Relaxed crystal structures

CoAs (Pnma), relaxed in PBEsol:
{"group": "Pnma", "cell": {"a": 5.243, "b": 3.423, "c": 5.725}, "sites": [["Co", "4c", 0.0018, 0.25, 0.1957], ["As", "4c", 0.1981, 0.25, 0.5888]]}

MoMnB2 (Pmmn), relaxed in r2SCAN:
{"group": "Pmmn", "origin": 2, "cell": {"a": 3.025, "b": 3.09, "c": 8.059}, "sites": [["Mn", "2b", 0.25, 0.75, 0.8996], ["B", "2b", 0.25, 0.75, 0.1692], ["B", "2a", 0.25, 0.25, 0.7047], ["Mo", "2a", 0.25, 0.25, 0.3903]]}

MoMnB2 (Pmmn), no spin, relaxed in r2SCAN:
{"group": "Pmmn", "origin": 2, "cell": {"a": 2.975, "b": 3.076, "c": 7.995}, "sites": [["Mn", "2b", 0.25, 0.75, 0.8926], ["B", "2b", 0.25, 0.75, 0.1606], ["B", "2a", 0.25, 0.25, 0.7104], ["Mo", "2a", 0.25, 0.25, 0.3892]]}

MnFeAl (Pmmm), relaxed in r2SCAN:
{"group": "Pmmm", "cell": {"a": 2.712, "b": 3.538, "c": 8.167}, "sites": [["Mn", "1a", 0, 0, 0], ["Mn", "1h", 0.5, 0.5, 0.5], ["Fe", "2q", 0, 0, 0.3291], ["Al", "2t", 0.5, 0.5, 0.1744]]}
